Relaxed structures: Fm-3m KI(100) on I4/mmm Sr4P2O(001)

1 cell of KI(100) on 1 of Sr4P2O(001), with [01-1] along [010]; the film is strained by −3.3% and −3.3% in the plane and +0.5% along its normal. The learned potential PET-MAD placed the film on the substrate, for up to three pairs of terminations. DFT then relaxed up to 6 Å on each side of the interface, with the rest of the substrate held and the rest of the film rigid, and the same atoms of each slab alone.

The interface (6 I, 6 K, 3 O, 6 P and 12 Sr atoms), relaxed in r2SCAN+rVV10:
33
Lattice="4.796 0 0 0 4.796 0 0 0 56" pbc="T T F"
Sr 0.003 0.01 6.903
P 2.391 2.393 7.469
O 4.795 4.795 9.496
Sr 2.397 0 9.613
Sr 4.793 2.398 9.616
P 2.398 2.398 11.823
Sr 0 0 12.46
Sr 2.398 2.398 14.851
P 0 0 15.488
Sr 2.398 0 17.642
Sr 0 2.398 17.642
O 2.398 2.398 17.642
P 0 0 19.797
Sr 2.398 2.398 20.433
Sr 0 0 22.825
P 2.398 2.398 23.461
Sr 2.399 0.002 25.628
Sr 0 2.399 25.63
O 0.001 0.001 25.7
P 2.397 2.4 27.802
Sr 0.004 0.002 28.318
K 2.397 2.405 31.203
I 4.795 0.008 31.631
I 2.384 2.424 34.949
K 4.782 0.026 35.058
I 4.775 0.033 38.522
K 2.377 2.431 38.522
K 4.775 0.033 42.047
I 2.377 2.431 42.047
I 4.783 0.043 45.547
K 2.385 2.44 45.576
K 4.779 0.041 49.044
I 2.38 2.441 49.102

The strained slab of Fm-3m KI(100) alone (6 I and 6 K atoms), relaxed in r2SCAN+rVV10:
12
Lattice="4.796 0 0 0 4.796 0 0 0 30.72" pbc="T T F"
I 4.775 0.05 6.543
K 2.378 2.446 6.609
K 4.774 0.044 10.07
I 2.375 2.442 10.101
I 4.771 0.038 13.597
K 2.373 2.436 13.597
K 4.771 0.038 17.122
I 2.373 2.436 17.122
I 4.779 0.048 20.621
K 2.381 2.444 20.651
K 4.776 0.046 24.119
I 2.376 2.445 24.177
